Relaxed structures from a DFT study of B substituting for Si at the coincidence interface of Si-terminated CoSi2(111) with Ta-terminated WC-type TaN(0001)

They can include metastable forms and reference structures, such as a clean host or a free molecule. Learned potentials proposed many of the starting structures, and made any amorphous part.

A periodic cell (BCo35N36Si69Ta48), relaxed in r2SCAN with the first 45 atoms held:
189
Lattice="9.3964 3.255 0 -7.5171 6.51 0 -0.1639 0.9145 26.5371" pbc="T T T"
Si 1.687 0.742 0.128
Si -0.131 4.011 0.103
Si 3.576 4.045 0.129
Si 7.318 3.988 0.099
Si -3.946 4.058 0.101
Si -2.024 7.272 0.135
Si 1.707 7.274 0.096
N 1.868 2.199 21.622
N -0.972 2.737 21.575
N 6.531 3.838 21.599
N 3.727 4.382 21.619
N 0.939 4.903 21.608
N -1.88 5.462 21.583
N -4.708 6.033 21.604
N 5.61 6.568 21.572
N -2.832 8.194 21.626
N 2.803 7.103 21.67
N -0.011 7.632 21.677
N 1.852 9.805 21.669
Ta 0.573 3.221 23.025
Ta 5.259 4.99 23.018
Ta -3.072 6.56 23.031
Ta -2.212 3.837 23.082
Ta 8.086 4.396 23.073
Ta 2.438 5.461 23.113
Ta -0.325 5.97 23.085
Ta -5.94 7.055 23.11
Ta 4.397 7.661 23.074
Ta -1.253 8.77 23.114
Ta 3.425 2.756 23.169
Ta 1.547 8.18 23.328
Si 5.187 3.729 25.204
Si 1.699 3.808 25.207
Si 3.328 7.011 25.234
Si -0.369 7.232 25.238
Si -4.138 7.261 25.209
Si 1.672 10.322 25.232
Si -2.219 3.852 25.54
Co -0.35 2.758 25.626
Co -2.204 6.015 25.647
Co 5.301 6.028 25.629
Co -5.937 5.936 25.697
Co 1.456 6.027 25.702
Co -0.284 9.345 25.703
Co 3.421 2.764 26.134
Si -0.196 1.818 1.582
Si -2.06 5.084 1.59
Si 1.682 5.084 1.597
Si 5.442 5.093 1.585
Si -0.183 8.344 1.598
Si 3.567 8.331 1.594
Si 3.56 1.817 1.798
Co 1.645 0.715 2.394
Co -3.947 3.996 2.357
Co -0.195 3.985 2.359
Co 3.566 4.029 2.392
Co 7.317 4.001 2.355
Co -2.038 7.229 2.4
Co 1.685 7.247 2.365
Si -2.078 2.906 3.167
Si 1.674 2.904 3.18
Si 5.448 2.91 3.177
Si -0.174 6.139 3.182
Si -3.958 6.15 3.182
Si 3.564 6.185 3.177
Si 1.652 9.402 3.186
Si -3.981 3.966 4.686
Si -0.217 3.962 4.689
Si 3.544 3.964 4.709
Si 7.297 3.973 4.683
Si -5.867 7.214 4.707
Si -2.096 7.212 4.716
Si 1.656 7.219 4.696
Co -2.105 2.886 5.47
Co 1.661 2.874 5.476
Co 5.43 2.874 5.473
Co -3.987 6.128 5.479
Co -0.218 6.123 5.486
Co 3.532 6.131 5.475
Co 1.642 9.385 5.482
Si -0.23 1.793 6.236
Si 3.542 1.789 6.241
Si 5.414 5.044 6.248
Si 3.526 8.295 6.244
Si -2.106 5.044 6.264
Si 1.655 5.038 6.266
Si -0.225 8.289 6.274
Si -2.151 2.873 7.771
Si 1.632 2.858 7.771
Si 5.423 2.858 7.768
Si -3.999 6.101 7.774
Si -0.247 6.099 7.785
Si 3.507 6.075 7.773
Si 1.621 9.351 7.779
Co -0.291 1.782 8.557
Co 3.549 1.783 8.555
Co -2.13 5.023 8.6
Co 1.623 5.012 8.596
Co 5.388 5.014 8.571
Co 3.505 8.227 8.565
Co -0.247 8.256 8.608
Si -5.885 7.189 9.145
Si -3.993 3.925 9.359
Si -0.264 3.937 9.365
Si 3.496 3.939 9.356
Si 7.252 3.905 9.355
Si -2.123 7.182 9.372
Si 1.619 7.161 9.369
Si 3.501 1.733 10.801
Si -0.283 1.757 10.804
Si 5.371 4.987 10.831
Si 3.479 8.217 10.812
Si -2.108 5.034 10.871
Si 1.555 5.009 10.866
Si -0.262 8.179 10.88
Co -5.919 7.153 11.357
Co 7.175 3.818 11.784
Co -3.936 3.87 11.791
Co 3.45 3.986 11.786
Co -0.272 4.047 11.866
B -0.28 6.079 11.868
Co -2.049 7.08 11.893
Co 1.481 7.082 11.882
Si -2.076 2.691 12.201
Si 5.229 2.812 12.189
Si 3.546 6.17 12.196
Si 1.64 2.691 12.252
Si -4.18 6.088 12.252
Si 1.69 9.419 12.259
Ta 5.327 4.946 14.118
Ta -0.314 6.034 14.215
Ta 3.435 2.801 14.321
Ta 8.127 4.377 14.332
Ta -5.948 7.12 14.253
Ta 4.414 7.664 14.326
Ta 0.544 3.335 14.411
Ta -2.197 3.917 14.368
Ta 2.458 5.454 14.352
Ta -3.073 6.627 14.42
Ta 1.585 8.128 14.414
Ta -1.201 8.714 14.366
N 1.873 2.23 15.792
N -0.975 2.767 15.834
N 6.575 3.864 15.769
N 3.758 4.392 15.763
N 0.918 4.938 15.834
N -1.874 5.502 15.841
N -4.7 6.031 15.797
N 5.621 6.569 15.767
N 2.828 7.085 15.833
N 0.01 7.639 15.842
N -2.808 8.224 15.838
N 1.877 9.818 15.799
Ta 5.315 4.937 17.213
Ta -5.96 7.107 17.245
Ta 3.44 2.768 17.252
Ta 0.616 3.305 17.267
Ta -2.207 3.851 17.256
Ta 8.134 4.394 17.253
Ta 2.501 5.476 17.26
Ta -0.318 6.023 17.263
Ta -3.141 6.57 17.271
Ta 4.374 7.648 17.251
Ta 1.563 8.19 17.284
Ta -1.257 8.739 17.266
N 1.872 2.214 18.712
N -0.957 2.756 18.711
N 6.562 3.851 18.7
N 3.747 4.39 18.703
N 0.932 4.934 18.714
N -1.885 5.476 18.712
N -4.715 6.02 18.709
N 5.62 6.559 18.695
N 2.807 7.103 18.731
N -0.006 7.647 18.733
N -2.829 8.197 18.721
N 1.868 9.813 18.725
Ta 5.304 4.928 20.144
Ta 3.431 2.76 20.18
Ta 0.615 3.296 20.158
Ta -2.209 3.843 20.151
Ta 8.122 4.378 20.168
Ta 2.493 5.473 20.182
Ta -0.318 6.014 20.178
Ta -3.145 6.562 20.161
Ta -5.969 7.098 20.179
Ta 4.365 7.649 20.168
Ta 1.551 8.184 20.229
Ta -1.266 8.725 20.184

A periodic cell (BCo35N36Si69Ta48), relaxed in r2SCAN with the first 45 atoms held:
189
Lattice="9.3964 3.255 0 -7.5171 6.51 0 -0.1639 0.9145 26.5371" pbc="T T T"
Si 1.687 0.742 0.128
Si -0.131 4.011 0.103
Si 3.576 4.045 0.129
Si 7.318 3.988 0.099
Si -3.946 4.058 0.101
Si -2.024 7.272 0.135
Si 1.707 7.274 0.096
N 1.868 2.199 21.622
N -0.972 2.737 21.575
N 6.531 3.838 21.599
N 3.727 4.382 21.619
N 0.939 4.903 21.608
N -1.88 5.462 21.583
N -4.708 6.033 21.604
N 5.61 6.568 21.572
N -2.832 8.194 21.626
N 2.803 7.103 21.67
N -0.011 7.632 21.677
N 1.852 9.805 21.669
Ta 0.573 3.221 23.025
Ta 5.259 4.99 23.018
Ta -3.072 6.56 23.031
Ta -2.212 3.837 23.082
Ta 8.086 4.396 23.073
Ta 2.438 5.461 23.113
Ta -0.325 5.97 23.085
Ta -5.94 7.055 23.11
Ta 4.397 7.661 23.074
Ta -1.253 8.77 23.114
Ta 3.425 2.756 23.169
Ta 1.547 8.18 23.328
Si 5.187 3.729 25.204
Si 1.699 3.808 25.207
Si 3.328 7.011 25.234
Si -0.369 7.232 25.238
Si -4.138 7.261 25.209
Si 1.672 10.322 25.232
Si -2.219 3.852 25.54
Co -0.35 2.758 25.626
Co -2.204 6.015 25.647
Co 5.301 6.028 25.629
Co -5.937 5.936 25.697
Co 1.456 6.027 25.702
Co -0.284 9.345 25.703
Co 3.421 2.764 26.134
Si -0.178 1.841 1.582
Si -5.81 5.097 1.591
Si -2.041 5.107 1.588
Si 1.698 5.107 1.595
Si 5.458 5.116 1.583
Si -0.164 8.368 1.596
Si 3.587 1.849 1.797
Co 1.672 0.744 2.387
Co -3.924 4.023 2.355
Co -0.175 4.01 2.36
Co 7.338 4.031 2.355
Co 3.584 4.058 2.391
Co -2.013 7.258 2.396
Co 1.707 7.274 2.361
Si -2.054 2.939 3.176
Si 1.698 2.933 3.181
Si 5.473 2.944 3.175
Si -3.927 6.183 3.175
Si -0.148 6.17 3.18
Si 3.591 6.216 3.171
Si 1.679 9.435 3.174
Si -3.931 4.025 4.681
Si -0.175 4.017 4.69
Si 3.58 4.018 4.705
Si 7.337 4.034 4.684
Si -5.816 7.27 4.698
Si -2.043 7.278 4.708
Si 1.703 7.272 4.689
Co 1.703 2.924 5.478
Co 5.466 2.942 5.471
Co -2.06 2.951 5.485
Co -3.922 6.198 5.468
Co -0.169 6.184 5.482
Co 3.587 6.185 5.464
Co 1.692 9.447 5.465
Si -0.187 1.853 6.244
Si 1.709 5.098 6.246
Si 3.586 8.361 6.193
Si 3.59 1.855 6.255
Si -2.049 5.112 6.277
Si 5.466 5.109 6.263
Si -0.177 8.359 6.25
Si 1.688 2.926 7.772
Si -2.086 2.973 7.787
Si 5.475 2.951 7.758
Si -3.899 6.218 7.761
Si -0.173 6.181 7.783
Si 3.588 6.156 7.763
Si 1.696 9.437 7.757
Co 3.633 8.334 8.477
Co -0.239 1.86 8.575
Co 3.617 1.886 8.591
Co -2.058 5.138 8.629
Co 1.707 5.077 8.563
Co 5.458 5.097 8.601
Co -0.191 8.356 8.568
Si -5.811 7.266 9.127
Si 1.732 7.276 9.227
Si -3.904 4.003 9.38
Si -0.188 4.045 9.369
Si 3.581 4.03 9.385
Si 7.307 3.995 9.374
Si -2.059 7.3 9.404
Si 3.648 8.354 10.726
Si -0.199 1.886 10.805
Si 1.724 5.086 10.826
Si -0.21 8.384 10.817
Si 3.655 1.923 10.888
Si 5.455 5.03 10.883
Si -2.065 5.178 10.908
Co -5.833 7.301 11.33
Co 1.79 7.315 11.485
Co -3.807 3.949 11.848
Co -0.208 4.108 11.823
Co 7.096 3.81 11.944
Co 3.595 4.063 11.862
Co -2.127 7.365 11.995
Si -0.061 6.375 12.085
Si -1.978 2.705 12.238
Si 1.712 2.837 12.232
Si -4.162 6.19 12.248
Si 3.629 6.277 12.162
Si 1.781 9.528 12.219
B 5.219 2.996 12.344
Ta 5.325 4.929 14.097
Ta 3.457 2.778 14.264
Ta 8.131 4.356 14.34
Ta 2.456 5.452 14.302
Ta -5.952 7.119 14.261
Ta 4.394 7.666 14.329
Ta -1.22 8.692 14.3
Ta 0.552 3.309 14.418
Ta -2.208 3.897 14.407
Ta -0.384 5.976 14.443
Ta 1.546 8.119 14.351
Ta -3.098 6.569 14.46
N 6.554 3.843 15.74
N 3.746 4.379 15.723
N 1.87 2.219 15.786
N -0.983 2.748 15.845
N -4.719 6.021 15.814
N 5.603 6.561 15.779
N 2.805 7.074 15.802
N -2.814 8.203 15.823
N 1.871 9.791 15.789
N 0.92 4.911 15.866
N -1.91 5.473 15.913
N -0.01 7.634 15.851
Ta 3.432 2.759 17.235
Ta 8.123 4.377 17.249
Ta 5.302 4.925 17.2
Ta 2.493 5.464 17.25
Ta -5.971 7.095 17.246
Ta 0.61 3.289 17.275
Ta -2.22 3.832 17.278
Ta -0.326 6.011 17.302
Ta -3.157 6.563 17.291
Ta 4.358 7.635 17.25
Ta 1.552 8.178 17.271
Ta -1.269 8.73 17.254
N 1.869 2.206 18.711
N -0.963 2.743 18.716
N 6.553 3.841 18.695
N 3.741 4.381 18.696
N 0.931 4.924 18.723
N -1.895 5.467 18.73
N -4.725 6.011 18.714
N 5.609 6.548 18.698
N 2.798 7.095 18.726
N -0.011 7.644 18.737
N -2.836 8.194 18.718
N 1.86 9.802 18.722
Ta 5.299 4.923 20.141
Ta 3.427 2.756 20.177
Ta 0.612 3.291 20.161
Ta -2.214 3.837 20.158
Ta 8.118 4.372 20.167
Ta 2.491 5.469 20.18
Ta -0.321 6.01 20.187
Ta -3.15 6.559 20.166
Ta -5.973 7.094 20.179
Ta 4.36 7.644 20.169
Ta 1.548 8.18 20.227
Ta -1.27 8.722 20.182

A periodic cell (BCo35N36Si69Ta48), relaxed in r2SCAN with the first 45 atoms held:
189
Lattice="9.3964 3.255 0 -7.5171 6.51 0 -0.1639 0.9145 26.5371" pbc="T T T"
Si 1.687 0.742 0.128
Si -0.131 4.011 0.103
Si 3.576 4.045 0.129
Si 7.318 3.988 0.099
Si -3.946 4.058 0.101
Si -2.024 7.272 0.135
Si 1.707 7.274 0.096
N 1.868 2.199 21.622
N -0.972 2.737 21.575
N 6.531 3.838 21.599
N 3.727 4.382 21.619
N 0.939 4.903 21.608
N -1.88 5.462 21.583
N -4.708 6.033 21.604
N 5.61 6.568 21.572
N -2.832 8.194 21.626
N 2.803 7.103 21.67
N -0.011 7.632 21.677
N 1.852 9.805 21.669
Ta 0.573 3.221 23.025
Ta 5.259 4.99 23.018
Ta -3.072 6.56 23.031
Ta -2.212 3.837 23.082
Ta 8.086 4.396 23.073
Ta 2.438 5.461 23.113
Ta -0.325 5.97 23.085
Ta -5.94 7.055 23.11
Ta 4.397 7.661 23.074
Ta -1.253 8.77 23.114
Ta 3.425 2.756 23.169
Ta 1.547 8.18 23.328
Si 5.187 3.729 25.204
Si 1.699 3.808 25.207
Si 3.328 7.011 25.234
Si -0.369 7.232 25.238
Si -4.138 7.261 25.209
Si 1.672 10.322 25.232
Si -2.219 3.852 25.54
Co -0.35 2.758 25.626
Co -2.204 6.015 25.647
Co 5.301 6.028 25.629
Co -5.937 5.936 25.697
Co 1.456 6.027 25.702
Co -0.284 9.345 25.703
Co 3.421 2.764 26.134
Si -0.165 1.837 1.582
Si -5.797 5.094 1.592
Si -2.026 5.102 1.588
Si 1.714 5.102 1.596
Si 5.473 5.111 1.582
Si -0.15 8.362 1.596
Si 3.607 1.843 1.798
Co 1.688 0.741 2.387
Co -3.909 4.018 2.353
Co -0.156 4.006 2.358
Co 7.354 4.024 2.353
Co 3.605 4.052 2.394
Co -1.995 7.251 2.399
Co 1.724 7.268 2.362
Si -2.034 2.932 3.169
Si 1.72 2.929 3.18
Si 5.496 2.934 3.182
Si -3.909 6.177 3.172
Si -0.128 6.163 3.184
Si 3.61 6.21 3.169
Si 1.699 9.429 3.175
Si -3.898 4.013 4.679
Si -0.14 4.006 4.687
Si 3.629 4.004 4.71
Si 7.377 4.018 4.681
Si -5.781 7.263 4.699
Si -2.004 7.259 4.712
Si 1.737 7.261 4.691
Co -2.024 2.932 5.472
Co 1.745 2.923 5.476
Co 5.522 2.918 5.483
Co -3.89 6.183 5.464
Co -0.13 6.168 5.488
Co 3.624 6.175 5.464
Co 1.73 9.436 5.468
Si -0.143 1.842 6.233
Si 3.634 1.841 6.244
Si 3.623 8.349 6.204
Si -2.011 5.094 6.264
Si 1.752 5.09 6.261
Si 5.507 5.091 6.254
Si -0.122 8.336 6.278
Si -2.031 2.935 7.774
Si 1.757 2.931 7.771
Si 5.569 2.91 7.777
Si 3.639 6.149 7.758
Si -3.85 6.197 7.753
Si -0.124 6.154 7.787
Si 1.759 9.424 7.762
Co 3.681 8.323 8.493
Co -0.162 1.859 8.555
Co 3.686 1.867 8.565
Co -2.012 5.093 8.603
Co 1.763 5.089 8.587
Co 5.505 5.072 8.583
Co -0.075 8.308 8.619
Si -5.757 7.261 9.127
Si 7.379 3.994 9.339
Si -3.861 3.975 9.366
Si -0.129 4.03 9.374
Si 3.634 4.013 9.372
Si -1.985 7.249 9.379
Si 1.846 7.246 9.379
Si 3.738 8.346 10.731
Si 3.656 1.839 10.812
Si -0.148 1.865 10.801
Si 1.821 5.088 10.842
Si -0.089 8.332 10.837
Si -2.037 5.081 10.876
Si 5.465 5.076 10.866
Co -5.763 7.29 11.333
Co -3.886 3.88 11.842
Co 7.328 3.876 11.766
Co -0.149 4.121 11.787
Co 3.601 4.103 11.864
Co -1.947 7.17 11.899
Co 2.241 7.19 11.9
Si -1.934 2.758 12.222
Si 1.75 2.829 12.233
Si 5.364 2.895 12.188
Si -4.069 6.15 12.236
Si 0.222 6.381 12.165
Si 1.893 9.497 12.231
B 3.875 6.051 12.342
Ta 5.312 4.941 14.109
Ta 2.435 5.453 14.221
Ta 4.346 7.657 14.232
Ta 3.436 2.795 14.303
Ta 8.135 4.362 14.331
Ta -5.948 7.128 14.268
Ta 0.534 3.314 14.406
Ta -2.237 3.9 14.399
Ta 1.528 8.119 14.36
Ta -1.219 8.685 14.385
Ta -0.416 5.981 14.461
Ta -3.109 6.591 14.471
N 3.739 4.4 15.717
N 1.863 2.228 15.789
N -0.995 2.751 15.836
N 6.561 3.85 15.772
N 0.906 4.917 15.849
N -4.732 6.018 15.799
N 5.581 6.562 15.752
N 2.79 7.072 15.773
N 1.864 9.8 15.79
N -1.931 5.474 15.919
N -0.018 7.619 15.879
N -2.826 8.21 15.852
Ta 3.424 2.765 17.245
Ta 5.295 4.931 17.198
Ta 2.485 5.468 17.232
Ta -5.978 7.096 17.244
Ta 4.348 7.636 17.226
Ta 0.603 3.293 17.27
Ta -2.231 3.834 17.273
Ta 8.118 4.381 17.252
Ta -0.334 6.008 17.308
Ta -3.169 6.563 17.296
Ta 1.548 8.179 17.273
Ta -1.273 8.733 17.277
N 1.862 2.209 18.711
N -0.968 2.747 18.714
N 6.55 3.846 18.699
N 3.734 4.387 18.694
N 0.928 4.925 18.719
N -1.903 5.466 18.732
N -4.733 6.01 18.71
N 5.6 6.552 18.693
N 2.795 7.095 18.718
N -0.014 7.643 18.743
N -2.843 8.195 18.726
N 1.857 9.803 18.723
Ta 5.296 4.925 20.14
Ta 3.424 2.759 20.179
Ta 0.609 3.292 20.16
Ta -2.217 3.838 20.157
Ta 8.116 4.373 20.168
Ta 2.488 5.471 20.176
Ta -0.323 6.01 20.188
Ta -3.154 6.559 20.168
Ta -5.976 7.094 20.179
Ta 4.357 7.644 20.163
Ta 1.547 8.18 20.227
Ta -1.273 8.723 20.187

A periodic cell (BCo35N36Si69Ta48), relaxed in r2SCAN with the first 45 atoms held:
189
Lattice="9.3964 3.255 0 -7.5171 6.51 0 -0.1639 0.9145 26.5371" pbc="T T T"
Si 1.687 0.742 0.128
Si -0.131 4.011 0.103
Si 3.576 4.045 0.129
Si 7.318 3.988 0.099
Si -3.946 4.058 0.101
Si -2.024 7.272 0.135
Si 1.707 7.274 0.096
N 1.868 2.199 21.622
N -0.972 2.737 21.575
N 6.531 3.838 21.599
N 3.727 4.382 21.619
N 0.939 4.903 21.608
N -1.88 5.462 21.583
N -4.708 6.033 21.604
N 5.61 6.568 21.572
N -2.832 8.194 21.626
N 2.803 7.103 21.67
N -0.011 7.632 21.677
N 1.852 9.805 21.669
Ta 0.573 3.221 23.025
Ta 5.259 4.99 23.018
Ta -3.072 6.56 23.031
Ta -2.212 3.837 23.082
Ta 8.086 4.396 23.073
Ta 2.438 5.461 23.113
Ta -0.325 5.97 23.085
Ta -5.94 7.055 23.11
Ta 4.397 7.661 23.074
Ta -1.253 8.77 23.114
Ta 3.425 2.756 23.169
Ta 1.547 8.18 23.328
Si 5.187 3.729 25.204
Si 1.699 3.808 25.207
Si 3.328 7.011 25.234
Si -0.369 7.232 25.238
Si -4.138 7.261 25.209
Si 1.672 10.322 25.232
Si -2.219 3.852 25.54
Co -0.35 2.758 25.626
Co -2.204 6.015 25.647
Co 5.301 6.028 25.629
Co -5.937 5.936 25.697
Co 1.456 6.027 25.702
Co -0.284 9.345 25.703
Co 3.421 2.764 26.134
Si -0.177 1.841 1.582
Si -5.808 5.096 1.594
Si -2.04 5.105 1.589
Si 1.696 5.108 1.596
Si 5.459 5.113 1.584
Si -0.162 8.37 1.595
Si 3.586 1.849 1.797
Co 1.672 0.743 2.387
Co -3.92 4.016 2.358
Co -0.176 4.01 2.361
Co 7.341 4.031 2.357
Co 3.581 4.057 2.392
Co -2.012 7.259 2.393
Co 1.708 7.277 2.364
Si -2.05 2.935 3.193
Si 1.695 2.932 3.186
Si 5.474 2.946 3.17
Si -3.925 6.179 3.165
Si -0.149 6.17 3.181
Si 3.591 6.215 3.172
Si 1.681 9.437 3.189
Si -3.92 4.008 4.688
Si -0.175 4.019 4.689
Si 3.572 4.012 4.705
Si 7.345 4.031 4.685
Si -5.819 7.268 4.697
Si -2.043 7.281 4.704
Si 1.7 7.279 4.693
Co -3.92 6.189 5.45
Co -2.036 2.934 5.516
Co 1.688 2.92 5.486
Co 5.471 2.952 5.46
Co -0.174 6.188 5.482
Co 3.58 6.179 5.464
Co 1.694 9.454 5.491
Si 3.594 1.854 6.223
Si 3.592 8.354 6.191
Si -0.176 1.845 6.313
Si -2.045 5.105 6.269
Si 1.699 5.097 6.25
Si 5.467 5.114 6.264
Si -0.182 8.362 6.258
Si -3.882 6.202 7.731
Si -2.041 2.94 7.815
Si 1.691 2.929 7.778
Si 5.481 2.973 7.751
Si 3.568 6.137 7.761
Si -0.189 6.189 7.783
Si 1.693 9.434 7.78
Co 3.631 1.888 8.532
Co 3.64 8.313 8.471
Co -2.058 5.117 8.613
Co 1.672 5.07 8.572
Co 5.465 5.115 8.602
Co -0.203 8.369 8.583
Co -0.176 1.832 8.725
Si -5.743 7.231 9.078
Si 1.717 7.27 9.216
Si -3.908 4.015 9.376
Si -0.218 4.033 9.432
Si 3.573 4.049 9.362
Si 7.307 4.017 9.382
Si -2.072 7.284 9.377
Si 3.584 8.364 10.707
Si 3.511 1.883 10.781
Si 1.632 5.095 10.835
Si -0.241 8.419 10.833
Si -2.105 5.139 10.877
Si 5.462 5.159 10.883
Si -0.434 1.977 11.015
Co -5.965 7.339 11.264
Co 1.735 7.32 11.476
Co 3.491 4.132 11.801
Co 7.179 3.994 11.855
Co -0.347 4.099 11.93
Co -2.207 7.263 11.909
Co -3.754 3.944 11.961
Si -0.115 6.389 12.088
Si 1.656 2.86 12.23
Si 5.263 2.96 12.177
Si -4.284 6.226 12.243
Si 3.611 6.332 12.169
Si 1.726 9.512 12.224
B -2.114 2.66 12.391
Ta 5.332 4.952 14.108
Ta 3.434 2.781 14.287
Ta -2.202 3.889 14.349
Ta 8.12 4.386 14.298
Ta 2.465 5.454 14.312
Ta -5.973 7.12 14.265
Ta 4.388 7.674 14.343
Ta -1.207 8.682 14.341
Ta 0.558 3.323 14.434
Ta -0.379 5.968 14.447
Ta -3.108 6.565 14.424
Ta 1.55 8.114 14.361
N 6.562 3.849 15.742
N 3.743 4.383 15.738
N 1.871 2.218 15.794
N -0.987 2.75 15.829
N -4.72 6.027 15.809
N 5.609 6.558 15.759
N 2.807 7.075 15.812
N -2.817 8.195 15.823
N 1.866 9.798 15.779
N 0.921 4.915 15.874
N -1.914 5.469 15.895
N -0.006 7.631 15.861
Ta 3.433 2.758 17.241
Ta 8.123 4.379 17.241
Ta 5.304 4.925 17.201
Ta -5.972 7.096 17.246
Ta 4.36 7.636 17.25
Ta 0.609 3.29 17.277
Ta -2.221 3.833 17.264
Ta 2.493 5.465 17.256
Ta -0.328 6.01 17.303
Ta -3.156 6.561 17.282
Ta 1.553 8.181 17.275
Ta -1.269 8.73 17.26
N 1.868 2.207 18.712
N -0.965 2.744 18.711
N 6.555 3.843 18.694
N 3.742 4.382 18.698
N 0.93 4.924 18.725
N -1.897 5.466 18.725
N -4.724 6.012 18.712
N 5.611 6.549 18.694
N 2.799 7.096 18.727
N -0.012 7.644 18.738
N -2.836 8.192 18.719
N 1.86 9.804 18.721
Ta 5.3 4.924 20.141
Ta 3.427 2.756 20.178
Ta 0.612 3.291 20.161
Ta -2.214 3.838 20.155
Ta 8.118 4.373 20.166
Ta 2.491 5.47 20.182
Ta -0.321 6.01 20.187
Ta -3.15 6.558 20.165
Ta -5.973 7.094 20.179
Ta 4.361 7.645 20.168
Ta 1.548 8.181 20.228
Ta -1.27 8.723 20.183

A periodic cell (BCo35N36Si69Ta48), relaxed in r2SCAN with the first 45 atoms held:
189
Lattice="9.3964 3.255 0 -7.5171 6.51 0 -0.1639 0.9145 26.5371" pbc="T T T"
Si 1.687 0.742 0.128
Si -0.131 4.011 0.103
Si 3.576 4.045 0.129
Si 7.318 3.988 0.099
Si -3.946 4.058 0.101
Si -2.024 7.272 0.135
Si 1.707 7.274 0.096
N 1.868 2.199 21.622
N -0.972 2.737 21.575
N 6.531 3.838 21.599
N 3.727 4.382 21.619
N 0.939 4.903 21.608
N -1.88 5.462 21.583
N -4.708 6.033 21.604
N 5.61 6.568 21.572
N -2.832 8.194 21.626
N 2.803 7.103 21.67
N -0.011 7.632 21.677
N 1.852 9.805 21.669
Ta 0.573 3.221 23.025
Ta 5.259 4.99 23.018
Ta -3.072 6.56 23.031
Ta -2.212 3.837 23.082
Ta 8.086 4.396 23.073
Ta 2.438 5.461 23.113
Ta -0.325 5.97 23.085
Ta -5.94 7.055 23.11
Ta 4.397 7.661 23.074
Ta -1.253 8.77 23.114
Ta 3.425 2.756 23.169
Ta 1.547 8.18 23.328
Si 5.187 3.729 25.204
Si 1.699 3.808 25.207
Si 3.328 7.011 25.234
Si -0.369 7.232 25.238
Si -4.138 7.261 25.209
Si 1.672 10.322 25.232
Si -2.219 3.852 25.54
Co -0.35 2.758 25.626
Co -2.204 6.015 25.647
Co 5.301 6.028 25.629
Co -5.937 5.936 25.697
Co 1.456 6.027 25.702
Co -0.284 9.345 25.703
Co 3.421 2.764 26.134
Si -0.187 1.856 1.576
Si -5.823 5.114 1.59
Si -2.058 5.125 1.583
Si 1.688 5.129 1.588
Si 5.45 5.138 1.579
Si -0.18 8.382 1.595
Si 3.569 1.882 1.796
Co -0.19 4.031 2.345
Co 1.66 0.764 2.384
Co -3.938 4.047 2.354
Co 7.33 4.046 2.35
Co 3.574 4.096 2.391
Co -2.042 7.278 2.396
Co 1.691 7.294 2.356
Si 1.684 2.963 3.149
Si -2.069 2.96 3.153
Si 5.456 2.971 3.156
Si -3.952 6.207 3.198
Si -0.17 6.194 3.153
Si 3.574 6.252 3.193
Si 1.668 9.456 3.18
Si 1.675 0.8 4.691
Si -3.964 4.074 4.672
Si -0.21 4.058 4.665
Si 3.553 4.109 4.699
Si 7.326 4.065 4.673
Si -2.109 7.319 4.708
Si 1.667 7.32 4.675
Co 1.68 2.978 5.43
Co 5.428 3.006 5.437
Co -0.223 6.228 5.443
Co -2.097 2.99 5.453
Co -3.988 6.222 5.521
Co 3.555 6.295 5.508
Co 1.689 9.478 5.482
Si -0.212 1.911 6.183
Si 3.561 1.911 6.217
Si 1.669 5.158 6.176
Si 5.427 5.17 6.245
Si -0.227 8.408 6.189
Si -2.094 5.146 6.259
Si 3.546 8.43 6.354
Si 1.673 3.03 7.706
Si 5.41 3.047 7.723
Si -0.263 6.23 7.73
Si 1.643 9.524 7.749
Si -2.135 3.019 7.753
Si -3.969 6.223 7.809
Si 3.57 6.304 7.792
Co 3.58 1.931 8.53
Co -0.258 1.953 8.491
Co 1.673 5.179 8.467
Co -0.271 8.438 8.487
Co -2.11 5.153 8.62
Co 5.395 5.204 8.586
Co 3.525 8.459 8.925
Si 1.657 0.933 9.052
Si 1.582 7.321 9.062
Si -0.176 4.11 9.322
Si 3.531 4.074 9.316
Si 7.265 4.098 9.286
Si -2.075 7.315 9.357
Si -3.925 4.071 9.489
Si -0.181 1.89 10.706
Si 1.77 5.272 10.699
Si -0.216 8.471 10.73
Si 3.544 1.793 10.774
Si 5.397 5.116 10.845
Si -1.961 5.112 10.908
B 4.065 8.136 10.933
Co -5.915 6.941 11.188
Co 2.058 7.742 11.161
Co 7.188 4.015 11.736
Co 0.027 4.188 11.725
Co 3.425 4.074 11.783
Co -2.005 7.228 11.854
Co -3.752 3.882 11.954
Si 1.706 2.546 12.241
Si 5.268 2.955 12.162
Si -4.133 6.125 12.219
Si 3.544 6.37 12.17
Si 0.339 6.623 12.151
Si -1.761 2.842 12.261
Si 1.645 9.639 12.298
Ta 5.327 4.921 14.143
Ta -5.945 7.099 14.245
Ta 3.46 2.758 14.302
Ta 2.476 5.41 14.344
Ta 1.586 8.087 14.333
Ta -1.197 8.687 14.333
Ta 0.542 3.284 14.38
Ta -2.216 3.891 14.437
Ta 8.124 4.357 14.363
Ta -0.364 5.972 14.4
Ta -3.08 6.563 14.432
Ta 4.403 7.64 14.356
N 1.873 2.199 15.779
N -0.97 2.738 15.847
N 6.558 3.834 15.774
N 3.752 4.37 15.758
N -4.705 6.012 15.813
N 5.611 6.545 15.798
N 2.82 7.054 15.814
N 0.011 7.614 15.841
N -2.804 8.191 15.83
N 1.874 9.781 15.785
N 0.922 4.899 15.852
N -1.9 5.469 15.905
Ta 3.437 2.748 17.245
Ta 5.309 4.915 17.222
Ta -5.964 7.085 17.244
Ta 0.615 3.28 17.268
Ta -2.211 3.826 17.285
Ta 8.132 4.367 17.259
Ta 2.496 5.453 17.26
Ta -0.319 6.001 17.293
Ta -3.148 6.554 17.287
Ta 4.366 7.627 17.259
Ta 1.56 8.169 17.27
Ta -1.26 8.719 17.262
N 1.871 2.2 18.71
N -0.956 2.739 18.718
N 6.559 3.833 18.703
N 3.744 4.374 18.704
N 0.933 4.916 18.722
N -1.889 5.463 18.729
N -4.719 6.007 18.714
N 5.614 6.543 18.705
N 2.801 7.09 18.729
N -0.006 7.636 18.735
N -2.831 8.186 18.721
N 1.866 9.794 18.723
Ta 5.302 4.919 20.147
Ta 3.429 2.752 20.18
Ta 0.615 3.288 20.161
Ta -2.211 3.835 20.16
Ta 8.121 4.368 20.17
Ta 2.492 5.466 20.183
Ta -0.318 6.007 20.186
Ta -3.147 6.555 20.167
Ta -5.971 7.091 20.18
Ta 4.362 7.642 20.172
Ta 1.55 8.177 20.228
Ta -1.267 8.718 20.184
